Relaxed structures from a DFT study of interstitial H in amorphous InGaZnO4

They can include metastable forms and reference structures, such as a clean host or a free molecule. Learned potentials proposed many of the starting structures, and made any amorphous part.

A periodic cell (Ga24HIn24O96Zn24, charge +1), relaxed in HSE06:
169
Lattice="12.855 0 0 0 12.855 0 0 0 12.855" pbc="T T T"
O 6.657 10.04 0.045
O 5.495 7.446 0.195
O 11.336 8.774 0.347
O 0.948 7.925 0.365
O 8.316 7.525 0.499
In 2.951 7.866 0.483
Zn 4.799 10.77 0.736
O 0.868 3.968 1.01
O 0.406 10.788 0.968
In 7.915 11.526 1.038
Ga 5.834 0.762 1.123
Zn 8.037 3.343 1.238
Zn 11.303 10.7 1.167
Ga 6.661 8.52 1.341
Ga 10.239 0.965 1.432
In 5.2 5.712 1.371
Zn 0.681 0.366 1.48
In 11.735 4.184 1.517
Zn 2.446 3.006 1.633
O 11.236 6.119 1.562
Zn 12.428 7.583 1.678
O 4.331 1.673 1.828
O 9.993 2.812 1.795
Zn 9.455 6.703 1.924
O 6.669 4.493 2.041
O 6.034 12.024 2.026
O 2.342 12.115 2.033
O 11.679 12.838 1.968
O 3.543 6.833 2.098
O 6.984 1.887 2.172
O 5.118 9.414 2.155
O 7.751 9.803 2.411
O 9.006 12.804 2.384
O 3.749 4.234 2.61
O 6.346 7.023 2.85
O 1.521 1.703 2.918
In 1.334 10.515 2.866
O 10.528 10.474 3.02
In 5.471 3.02 3.126
O 0.313 8.565 3.231
In 3.284 0.567 3.316
O 8.952 5.232 3.299
Ga 3.025 5.647 3.45
O 9.938 7.821 3.494
O 11.908 3.807 3.646
Zn 4.685 8.101 3.562
Ga 9.097 9.43 3.588
Zn 7.901 0.889 3.671
O 1.273 6.062 3.712
In 6.01 10.804 3.652
Ga 7.17 5.58 3.775
O 2.746 9.306 3.835
Zn 10.982 12.283 3.823
Zn 10.101 2.947 3.903
Zn 11.745 9.434 4.15
Ga 1.702 7.856 4.363
O 12.841 11.253 4.363
O 4.215 11.927 4.517
O 11.15 1.292 4.607
In 0.266 1.944 4.573
O 4.347 1.968 4.623
Ga 0.109 4.972 4.629
O 6.139 4.311 4.71
O 8.474 2.407 4.761
O 3.602 6.846 4.754
In 9.919 6.245 4.864
O 6.903 12.492 4.879
O 5.516 9.32 4.973
O 8.322 9.699 5.207
Zn 3.588 10.242 5.372
O 1.103 3.671 5.47
O 11.897 6.119 5.523
O 7.821 6.547 5.472
In 5.191 0.462 5.818
O 9.935 11.961 5.795
Zn 4.764 3.708 5.93
O 11.132 9.056 5.885
O 1.024 0.618 5.976
Zn 8.065 11.468 6.039
Ga 0.577 11.71 6.071
O 1.413 7.906 6.168
In 6.995 8.443 6.195
Zn 10.514 0.922 6.492
O 2.028 10.75 6.53
In 7.743 2.828 6.608
O 9.739 4.987 6.602
Zn 12.373 7.762 6.556
O 3.527 4.819 6.839
Ga 10.648 10.563 6.763
In 3.863 6.9 6.902
O 5.701 2.28 6.952
Ga 1.926 3.928 7.139
O 3.944 9.111 7.072
Ga 8.177 5.762 7.22
O 5.873 7.052 7.33
O 8.711 1.167 7.423
O 12.132 11.454 7.407
Ga 2.079 9.151 7.463
O 7.086 10.384 7.545
O 11.784 1.94 7.596
Zn 11.504 5.341 7.607
O 4.648 12.67 7.683
Zn 0.779 1.202 7.873
O 2.44 2.345 7.93
O 0.709 5.013 7.945
O 7.464 4.285 8.102
O 8.35 7.345 8.145
O 11.634 7.212 8.25
In 5.068 10.68 8.175
O 9.773 10.117 8.318
O 0.497 9.193 8.464
In 4.38 1.876 8.59
H 12.848 8.36 8.636
O 2.6 7.458 8.68
Zn 6.625 7.281 9.101
Ga 8.582 1.112 9.227
Ga 11.411 2.739 9.184
In 10.028 8.109 9.154
Ga 8.164 10.647 9.172
O 3.33 10.464 9.286
O 0.885 12.631 9.288
O 11.181 4.552 9.384
In 12.42 10.774 9.462
In 1.363 6.026 9.617
Zn 2.69 12.182 9.637
O 6.93 1.685 9.856
O 4.787 3.47 9.937
O 6.322 11.127 9.931
O 9.826 2.197 9.959
O 8.822 12.273 10.009
O 12.839 2.196 10.225
In 6.847 3.831 10.17
O 5.306 8.237 10.241
O 4.054 0.647 10.284
In 3.101 8.794 10.358
O 8.311 9.194 10.407
O 6.69 5.937 10.59
O 11.272 9.184 10.552
O 1.982 4.441 10.779
Ga 11.239 5.558 10.93
O 12.73 6.668 10.937
O 11.699 12.108 10.901
In 6.087 0.05 10.97
Ga 0.228 0.49 11.002
O 9.81 6.742 11.015
O 1.046 9.674 11.043
Zn 6.442 9.508 11.13
Ga 3.635 3.877 11.319
Ga 5.096 6.662 11.41
O 3.208 7.045 11.417
Ga 9.988 12.354 11.491
O 1.945 12.346 11.667
Zn 9.81 2.875 11.788
Ga 12.634 8.402 11.777
In 0.634 3.273 11.93
Zn 8.216 6.013 11.937
Ga 3.26 0.737 12.047
O 8.152 3.98 12.071
O 11.371 4.111 12.146
In 9.6 8.836 12.09
O 4.724 4.974 12.297
O 2.941 2.494 12.39
O 9.985 1.037 12.478
Ga 1.638 10.7 12.492
O 3.288 9.831 12.636
O 7.189 0.354 12.681
O 0.348 1.302 12.67
O 9.64 10.991 12.738
O 4.666 12.637 12.686

A periodic cell (Ga24HIn24O96Zn24, charge +1), relaxed in r2SCAN:
169
Lattice="12.855 0 0 0 12.855 0 0 0 12.855" pbc="T T T"
O 5.403 7.533 0.2
O 11.285 8.703 0.154
O 0.889 7.788 0.444
O 8.2 7.268 0.461
In 2.912 7.941 0.461
O 3.041 10.009 0.581
Zn 4.814 10.792 0.878
In 7.989 11.543 0.933
O 0.834 4.038 0.998
O 0.236 11.011 1.011
Zn 7.994 3.346 1.145
Zn 11.258 10.475 1.082
Ga 5.899 0.747 1.165
Ga 6.668 8.506 1.29
In 5.148 5.757 1.378
O 11.14 6.115 1.421
Zn 0.718 0.471 1.493
Ga 10.33 1.054 1.486
In 11.684 4.178 1.475
Zn 2.433 3.124 1.629
O 9.904 2.889 1.721
Zn 12.371 7.486 1.734
O 8.214 9.556 1.798
O 4.418 1.686 1.851
Zn 9.372 6.59 1.927
O 6.684 4.54 1.986
O 3.501 6.913 2.144
O 6.236 12.013 2.083
O 2.275 12.247 2.123
O 7.059 1.9 2.154
O 5.38 9.493 2.322
O 11.856 0.591 2.382
O 9.129 12.786 2.382
O 3.774 4.289 2.606
O 6.323 7.059 2.835
In 1.334 10.529 2.775
O 1.578 1.88 2.917
O 10.604 10.511 2.966
In 5.549 3.058 3.119
O 0.265 8.57 3.179
In 3.274 0.7 3.361
O 8.957 5.205 3.366
O 9.964 7.811 3.404
Ga 9.136 9.432 3.37
Ga 3.002 5.67 3.48
Zn 7.978 0.899 3.641
O 11.778 3.849 3.601
Zn 4.645 8.157 3.558
Ga 7.155 5.632 3.747
O 1.222 6.045 3.739
O 2.718 9.34 3.805
In 6.134 10.87 3.808
Zn 10.908 12.338 3.826
Zn 9.899 3.153 3.872
Zn 11.752 9.445 4.201
In 0.027 1.891 4.341
Ga 1.655 7.871 4.304
O 12.822 11.192 4.343
O 4.325 12.045 4.463
O 4.417 2.026 4.639
Ga 0.036 4.933 4.633
O 10.882 1.38 4.696
O 8.286 2.51 4.687
O 6.097 4.431 4.702
O 7.971 9.89 4.72
O 3.512 6.942 4.768
In 9.895 6.353 4.907
O 7.011 12.578 4.949
O 5.32 9.395 5.131
Zn 3.608 10.394 5.202
O 0.944 3.547 5.389
O 7.805 6.728 5.358
O 11.84 6.066 5.595
O 10.955 8.92 5.845
In 5.28 0.521 5.856
O 0.861 0.656 5.873
Zn 4.75 3.644 5.88
O 10.038 11.866 5.884
Zn 8.162 11.475 6.044
Ga 0.607 11.734 5.977
O 1.228 8.071 6.087
In 6.941 8.523 6.172
O 2.212 10.951 6.407
Zn 10.475 0.94 6.53
O 3.385 4.723 6.545
O 9.501 4.959 6.543
In 7.795 2.907 6.62
Zn 12.294 7.728 6.687
Ga 10.738 10.45 6.835
In 3.854 6.748 6.882
O 5.724 2.315 6.992
Ga 1.833 3.829 6.999
Ga 7.902 5.821 7.099
O 5.903 6.858 7.188
Ga 2.034 9.319 7.181
O 8.695 1.175 7.409
O 7.124 10.352 7.448
O 12.396 11.036 7.378
O 3.867 9.003 7.467
Zn 11.338 5.254 7.559
O 11.779 1.804 7.669
O 4.646 12.677 7.7
Zn 0.804 1.167 7.822
O 0.573 4.883 7.821
O 2.428 2.304 7.865
O 8.198 7.413 8.029
O 7.375 4.333 8.117
O 11.426 7.12 8.244
In 5.107 10.699 8.199
O 9.743 10.036 8.31
In 4.359 1.879 8.602
O 2.909 6.771 8.726
O 1.245 9.11 8.775
Zn 6.521 7.163 9.03
Ga 8.592 1.095 9.224
Ga 11.435 2.681 9.215
In 9.814 8.027 9.168
Ga 8.239 10.67 9.204
O 1.064 12.601 9.246
O 11.156 4.497 9.361
In 1.259 5.851 9.503
In 0.001 10.667 9.477
H 12.054 8.281 9.559
Zn 2.828 12.122 9.729
O 6.93 1.656 9.831
In 3.107 8.613 9.792
O 3.816 10.556 9.843
O 4.742 3.477 9.947
O 6.501 11.18 9.861
O 9.848 2.145 9.992
O 8.965 12.274 9.98
In 6.808 3.801 10.143
O 5.352 8.201 10.13
O 0.049 2.151 10.199
O 11.637 8.944 10.162
O 4.099 0.701 10.362
O 8.368 9.186 10.459
O 6.626 5.909 10.587
O 1.937 4.391 10.789
O 11.842 12.008 10.82
Ga 11.195 5.521 10.906
O 12.726 6.586 10.906
In 6.09 0.039 10.99
Ga 0.305 0.461 10.989
O 9.76 6.711 10.98
Zn 6.316 9.555 11.047
Ga 3.601 3.894 11.331
O 1.027 9.72 11.267
Ga 5.025 6.727 11.391
O 3.192 7.274 11.387
Ga 10.153 12.331 11.438
O 1.98 12.395 11.72
Zn 9.797 2.794 11.816
Ga 12.738 8.293 11.816
In 0.605 3.254 11.942
Zn 8.167 5.892 11.88
O 8.123 3.895 12.011
Ga 3.314 0.77 12.136
O 11.334 4.067 12.108
O 4.617 5.066 12.302
In 9.357 8.741 12.287
O 10.127 0.968 12.514
O 2.944 2.524 12.468
Ga 1.597 10.804 12.621
O 7.24 0.392 12.668
O 0.284 1.292 12.668
O 9.713 10.96 12.65
O 6.54 10.089 12.809
O 4.702 12.62 12.764

A periodic cell (Ga24HIn24O96Zn24, charge +1), relaxed in HSE06:
169
Lattice="12.855 0 0 0 12.855 0 0 0 12.855" pbc="T T T"
O 11.28 8.695 0.142
O 5.449 7.515 0.192
O 8.227 7.279 0.447
O 0.89 7.774 0.425
In 2.898 7.944 0.44
O 3.056 9.997 0.543
Zn 4.821 10.781 0.859
In 7.983 11.534 0.933
O 0.807 4.019 0.995
O 0.238 10.976 1.03
Zn 11.249 10.465 1.086
Ga 5.9 0.732 1.172
Zn 7.984 3.347 1.153
Ga 6.675 8.518 1.273
In 5.163 5.765 1.366
Zn 0.692 0.476 1.503
Ga 10.294 1.045 1.476
In 11.671 4.172 1.481
O 11.153 6.106 1.493
Zn 2.407 3.125 1.635
O 9.902 2.884 1.728
Zn 12.403 7.472 1.735
O 4.41 1.666 1.849
O 8.201 9.563 1.806
Zn 9.376 6.609 1.937
O 6.66 4.529 1.982
O 3.515 6.916 2.104
O 6.234 12.002 2.085
O 2.244 12.238 2.136
O 7.033 1.902 2.164
O 11.816 0.552 2.337
O 5.39 9.486 2.312
O 9.094 12.79 2.374
O 3.755 4.294 2.594
In 1.301 10.539 2.804
O 1.569 1.868 2.937
O 6.317 7.036 2.851
O 10.582 10.512 2.971
In 5.512 3.058 3.095
O 0.253 8.577 3.193
In 3.269 0.687 3.338
O 8.94 5.215 3.367
Ga 2.995 5.695 3.437
O 9.933 7.826 3.431
Ga 9.112 9.442 3.377
Zn 4.65 8.151 3.542
Zn 7.944 0.892 3.645
O 11.797 3.839 3.603
O 1.224 6.061 3.707
Ga 7.146 5.615 3.763
O 2.697 9.339 3.783
In 6.118 10.864 3.803
Zn 10.937 12.34 3.818
Zn 9.937 3.106 3.892
Zn 11.727 9.446 4.195
Ga 1.647 7.878 4.311
In 0.069 1.915 4.397
O 12.8 11.209 4.357
O 4.307 12.041 4.445
O 4.403 2.011 4.624
Ga 0.041 4.954 4.607
O 10.941 1.37 4.702
O 8.33 2.474 4.727
O 6.099 4.384 4.685
O 3.494 6.939 4.75
O 7.94 9.882 4.722
In 9.904 6.34 4.886
O 6.974 12.572 4.963
O 5.308 9.39 5.108
Zn 3.593 10.384 5.179
O 0.95 3.587 5.4
O 7.809 6.69 5.399
O 11.865 6.116 5.536
In 5.233 0.506 5.845
O 0.873 0.656 5.899
Zn 4.731 3.639 5.859
O 10.969 8.957 5.859
O 10.012 11.872 5.905
Zn 8.137 11.457 6.041
Ga 0.592 11.741 5.99
O 1.247 8.076 6.098
In 6.907 8.499 6.159
O 2.19 10.942 6.374
Zn 10.469 0.945 6.532
O 9.613 5.001 6.549
In 7.723 2.834 6.62
O 3.397 4.733 6.565
Zn 12.29 7.743 6.666
In 3.83 6.764 6.864
Ga 10.737 10.473 6.85
O 5.678 2.294 6.992
Ga 1.84 3.854 7.01
Ga 8.024 5.788 7.116
O 5.851 6.925 7.178
Ga 2.032 9.336 7.191
O 8.691 1.173 7.429
O 7.104 10.323 7.45
O 12.387 11.062 7.402
O 3.863 9.039 7.468
Zn 11.385 5.282 7.57
O 11.78 1.808 7.676
O 4.634 12.67 7.689
Zn 0.804 1.167 7.848
O 0.594 4.907 7.842
O 2.421 2.324 7.873
O 7.404 4.308 8.075
O 8.203 7.36 8.066
O 11.442 7.149 8.246
In 5.118 10.71 8.2
O 9.722 10.025 8.298
In 4.328 1.87 8.605
O 2.892 6.794 8.706
O 1.283 9.164 8.801
Zn 6.496 7.122 9.002
Ga 8.61 1.095 9.239
Ga 11.441 2.689 9.216
In 9.816 8.029 9.156
Ga 8.246 10.672 9.21
O 1.079 12.598 9.273
O 11.177 4.501 9.366
In 1.282 5.856 9.524
H 12.041 8.287 9.542
In 0.003 10.676 9.497
In 3.152 8.613 9.767
Zn 2.836 12.095 9.775
O 6.956 1.66 9.851
O 3.855 10.546 9.852
O 6.519 11.202 9.858
O 9.855 2.16 9.987
O 4.75 3.452 9.955
O 8.987 12.273 9.978
In 6.81 3.79 10.129
O 5.375 8.185 10.134
O 11.636 8.952 10.148
O 0.045 2.154 10.209
O 4.112 0.696 10.364
O 8.385 9.193 10.461
O 6.621 5.877 10.57
O 1.943 4.392 10.803
O 11.843 12.023 10.823
Ga 11.208 5.53 10.897
O 12.734 6.597 10.893
In 6.097 0.049 10.993
Ga 0.313 0.463 10.993
O 9.773 6.715 10.966
Zn 6.332 9.562 11.029
Ga 3.61 3.891 11.336
O 0.989 9.748 11.29
Ga 5.038 6.729 11.391
O 3.213 7.299 11.377
Ga 10.157 12.33 11.447
O 1.994 12.393 11.739
Zn 9.801 2.808 11.809
Ga 12.733 8.303 11.809
In 0.599 3.257 11.94
Zn 8.172 5.897 11.857
O 8.121 3.898 12.006
Ga 3.322 0.774 12.138
O 11.339 4.086 12.113
O 4.608 5.079 12.297
In 9.371 8.737 12.266
O 10.115 0.973 12.506
O 2.962 2.525 12.469
Ga 1.597 10.806 12.642
O 7.234 0.373 12.674
O 0.319 1.299 12.66
O 9.709 10.96 12.653
O 6.546 10.086 12.8
O 4.71 12.629 12.759

A periodic cell (Ga24HIn24O96Zn24, charge +1), relaxed in r2SCAN:
169
Lattice="12.855 0 0 0 12.855 0 0 0 12.855" pbc="T T T"
O 5.569 7.453 0.191
O 0.689 7.617 0.229
O 8.28 7.372 0.475
In 2.725 7.888 0.459
O 11.149 8.84 0.633
O 3.096 9.933 0.571
O 0.266 10.518 0.807
O 0.868 4.023 0.938
Zn 4.831 10.725 0.881
In 7.924 11.546 0.891
Ga 5.826 0.71 1.119
Zn 7.967 3.259 1.125
Ga 6.745 8.565 1.165
Zn 11.166 10.827 1.269
Zn 0.586 0.591 1.438
Ga 10.207 0.932 1.421
In 5.205 5.75 1.383
O 11.116 6.006 1.445
In 11.722 4.085 1.459
Zn 2.455 3.104 1.574
Zn 12.229 7.493 1.748
O 4.312 1.663 1.77
O 9.934 2.774 1.751
Zn 9.366 6.574 1.925
O 8.104 9.671 1.936
O 2.087 12.183 1.885
O 11.669 12.781 1.926
O 6.682 4.448 2.013
O 6.088 11.96 2.026
O 3.483 6.878 2.067
O 6.985 1.827 2.165
O 5.418 9.363 2.3
O 8.994 12.731 2.347
O 3.773 4.258 2.62
In 1.268 10.452 2.721
O 1.472 1.788 2.851
O 6.226 6.848 3.033
In 5.482 2.991 3.092
In 3.193 0.579 3.21
O 0.243 8.516 3.17
O 10.572 10.49 3.157
O 8.982 5.143 3.412
Ga 3.015 5.675 3.445
O 9.921 7.778 3.414
Ga 9.112 9.408 3.415
Zn 7.945 0.845 3.65
O 11.84 3.796 3.621
Zn 4.683 8.081 3.568
O 1.24 6.051 3.671
O 2.7 9.304 3.735
In 6.156 10.784 3.746
Zn 9.911 3.23 3.793
Ga 7.175 5.496 3.858
Zn 11.024 12.253 3.867
Ga 1.662 7.848 4.305
Zn 11.765 9.37 4.259
O 0.023 11.158 4.35
O 4.226 11.981 4.33
In 0.175 1.937 4.528
O 11.111 1.192 4.567
O 4.3 1.963 4.567
Ga 0.079 4.955 4.598
O 8.554 2.314 4.743
O 6.285 4.136 4.814
O 3.515 6.904 4.778
O 7.958 9.831 4.787
In 9.942 6.351 4.923
O 6.925 12.511 4.922
O 5.307 9.384 5.118
Zn 3.581 10.329 5.162
O 1.123 3.626 5.328
O 11.921 6.127 5.533
O 7.855 6.612 5.477
In 5.135 0.427 5.783
Zn 4.687 3.575 5.836
O 0.991 0.624 5.937
O 10.97 8.862 5.913
Ga 0.639 11.711 6.006
O 9.988 11.84 5.954
O 1.254 8.089 6.08
In 6.938 8.469 6.145
Zn 8.111 11.464 6.059
Zn 10.416 0.962 6.41
O 2.24 10.921 6.402
In 7.665 2.852 6.502
O 3.484 4.738 6.65
O 9.699 4.952 6.56
Zn 12.35 7.712 6.741
O 5.659 2.22 6.915
Ga 10.741 10.433 6.859
Ga 1.915 3.83 7.017
In 3.919 6.79 6.952
Ga 8.146 5.761 7.227
Ga 2.028 9.317 7.224
O 8.654 1.165 7.337
O 5.958 6.99 7.303
O 12.406 11.016 7.377
O 11.768 1.842 7.542
O 3.859 8.998 7.469
O 7.193 10.268 7.483
Zn 11.411 5.206 7.554
O 4.642 12.591 7.66
O 2.461 2.281 7.848
O 0.553 4.78 7.767
Zn 0.802 1.164 7.879
O 7.431 4.262 8.064
O 8.467 7.272 8.216
In 5.126 10.631 8.211
O 11.765 7.012 8.396
O 9.902 9.968 8.417
In 4.393 1.855 8.576
O 2.804 6.837 8.717
O 1.182 9.118 8.793
Ga 8.573 1.057 9.144
Ga 11.412 2.651 9.133
Zn 6.735 7.246 9.113
Ga 8.281 10.563 9.189
O 1.024 12.56 9.241
In 10.162 7.998 9.289
O 11.137 4.46 9.378
In 1.107 5.918 9.377
In 12.731 10.579 9.542
Zn 2.789 12.087 9.68
O 6.928 1.639 9.791
O 3.808 10.546 9.848
O 6.511 11.137 9.844
O 9.85 2.08 9.928
O 4.774 3.475 9.909
In 3.019 8.639 9.874
O 8.947 12.231 9.904
O 0.069 2.147 10.086
In 6.838 3.794 10.12
O 5.361 8.166 10.123
O 4.109 0.673 10.29
O 8.342 9.123 10.458
O 6.675 5.885 10.597
O 1.942 4.437 10.65
O 11.407 9.147 10.746
O 11.812 12.046 10.814
In 6.088 0.001 10.938
Ga 0.28 0.48 10.944
Ga 11.116 5.38 10.976
O 12.747 6.273 11.043
Zn 6.351 9.517 11.02
O 9.807 6.666 11.054
Ga 3.597 3.97 11.238
O 1.168 9.879 11.273
Ga 5.055 6.734 11.393
O 3.219 7.288 11.433
Ga 10.102 12.317 11.383
O 1.971 12.533 11.714
Zn 9.751 2.74 11.755
In 0.637 3.292 11.833
Zn 8.152 5.944 11.926
H 0.297 6.601 11.906
Ga 3.357 0.853 12.044
O 8.134 3.893 12.031
O 11.313 3.936 12.137
In 9.56 8.792 12.178
Ga 12.617 9.036 12.244
O 4.612 5.074 12.286
O 2.931 2.585 12.374
O 9.98 0.946 12.457
O 7.179 0.408 12.644
O 0.179 1.374 12.606
O 9.671 10.998 12.644
Ga 1.797 10.976 12.668
O 4.654 12.606 12.7
O 6.535 10.099 12.778

A periodic cell (Ga24HIn24O96Zn24, charge +1), relaxed in HSE06:
169
Lattice="12.855 0 0 0 12.855 0 0 0 12.855" pbc="T T T"
O 5.61 7.432 0.193
O 0.681 7.621 0.189
In 2.706 7.894 0.426
O 8.3 7.385 0.452
O 3.099 9.922 0.547
O 11.15 8.848 0.617
O 0.844 3.993 0.948
O 0.266 10.52 0.86
Zn 4.833 10.716 0.869
In 7.928 11.55 0.889
Ga 5.832 0.698 1.134
Zn 7.943 3.262 1.109
Ga 6.761 8.592 1.122
Zn 11.158 10.834 1.274
Ga 10.194 0.942 1.418
In 5.211 5.759 1.394
Zn 0.58 0.582 1.458
In 11.706 4.097 1.456
O 11.123 6.012 1.498
Zn 2.439 3.101 1.599
O 9.928 2.785 1.738
Zn 12.25 7.502 1.727
O 4.32 1.644 1.79
Zn 9.37 6.601 1.928
O 8.123 9.673 1.902
O 2.086 12.17 1.91
O 11.654 12.798 1.93
O 6.662 4.439 2.009
O 3.469 6.877 2.024
O 6.096 11.946 2.028
O 6.971 1.832 2.17
O 5.448 9.357 2.291
O 8.982 12.745 2.337
O 3.759 4.26 2.629
In 1.249 10.457 2.752
O 1.475 1.769 2.879
In 5.469 2.995 3.085
O 6.17 6.799 3.083
In 3.198 0.575 3.21
O 0.235 8.513 3.182
O 10.553 10.499 3.158
O 8.961 5.16 3.425
Ga 3.003 5.696 3.412
O 9.884 7.793 3.433
Ga 9.09 9.424 3.407
O 11.829 3.79 3.605
Zn 4.676 8.089 3.551
Zn 7.939 0.855 3.653
O 1.235 6.05 3.665
O 2.679 9.305 3.729
In 6.134 10.79 3.748
Zn 9.886 3.258 3.784
Ga 7.161 5.487 3.892
Zn 11.035 12.257 3.865
Zn 11.741 9.369 4.244
Ga 1.648 7.848 4.315
O 4.223 11.99 4.332
O 0.01 11.159 4.363
In 0.175 1.928 4.546
O 11.13 1.181 4.587
O 4.31 1.955 4.565
Ga 0.057 4.957 4.57
O 8.562 2.314 4.76
O 6.288 4.107 4.814
O 3.484 6.917 4.755
O 7.923 9.83 4.768
In 9.934 6.359 4.919
O 6.912 12.511 4.924
O 5.292 9.387 5.104
Zn 3.565 10.334 5.146
O 1.068 3.629 5.344
O 11.915 6.145 5.492
O 7.855 6.611 5.502
In 5.134 0.433 5.777
Zn 4.688 3.565 5.834
O 0.985 0.61 5.946
O 10.969 8.886 5.907
Zn 8.101 11.448 6.047
Ga 0.627 11.703 6.019
O 9.974 11.837 5.98
O 1.257 8.089 6.094
In 6.911 8.467 6.132
Zn 10.418 0.963 6.422
O 2.225 10.906 6.39
In 7.646 2.831 6.505
O 3.468 4.742 6.603
O 9.733 4.969 6.55
Zn 12.334 7.714 6.722
O 5.645 2.215 6.932
In 3.897 6.789 6.905
Ga 10.741 10.436 6.87
Ga 1.907 3.842 6.999
Ga 8.197 5.746 7.233
Ga 2.023 9.321 7.236
O 5.909 7.013 7.267
O 8.659 1.188 7.355
O 12.41 10.998 7.4
O 3.856 9.01 7.485
O 7.165 10.259 7.476
O 11.782 1.824 7.562
Zn 11.433 5.232 7.569
O 4.64 12.597 7.641
O 2.459 2.303 7.843
O 0.588 4.819 7.788
Zn 0.816 1.152 7.886
O 7.447 4.254 8.05
O 8.432 7.249 8.24
In 5.131 10.659 8.201
O 11.684 7.048 8.358
O 9.864 9.96 8.397
In 4.367 1.847 8.579
O 2.854 6.81 8.701
O 1.244 9.14 8.836
Ga 11.428 2.639 9.141
Zn 6.676 7.188 9.073
Ga 8.59 1.064 9.155
Ga 8.28 10.578 9.189
In 10.123 8.01 9.28
O 1.046 12.555 9.261
O 11.147 4.444 9.364
In 1.222 5.856 9.418
In 12.75 10.573 9.559
Zn 2.796 12.053 9.741
O 6.956 1.643 9.818
In 3.117 8.61 9.815
O 6.522 11.165 9.833
O 9.871 2.076 9.935
O 4.783 3.443 9.929
O 3.848 10.531 9.851
O 8.959 12.237 9.903
O 0.075 2.145 10.11
In 6.842 3.784 10.109
O 5.38 8.149 10.137
O 4.124 0.668 10.296
O 8.353 9.148 10.467
O 6.662 5.858 10.588
O 1.973 4.395 10.702
O 11.393 9.147 10.732
O 11.811 12.056 10.799
In 6.103 0.014 10.943
Ga 0.291 0.47 10.946
Ga 11.143 5.39 10.937
O 12.784 6.264 10.993
O 9.828 6.662 11.039
Zn 6.368 9.531 10.992
Ga 3.631 3.936 11.28
O 1.111 9.936 11.304
Ga 5.069 6.724 11.409
O 3.237 7.299 11.417
Ga 10.11 12.327 11.383
O 1.991 12.522 11.731
Zn 9.767 2.755 11.752
In 0.633 3.272 11.855
Zn 8.168 5.949 11.892
H 0.306 6.62 11.85
O 8.135 3.893 12.016
Ga 3.37 0.843 12.053
O 11.329 3.965 12.129
In 9.569 8.807 12.168
Ga 12.599 9.046 12.231
O 4.615 5.079 12.304
O 2.961 2.567 12.409
O 9.987 0.954 12.456
O 0.213 1.354 12.608
O 9.674 11.011 12.644
O 7.178 0.396 12.653
Ga 1.78 10.981 12.707
O 4.673 12.611 12.703
O 6.534 10.109 12.759
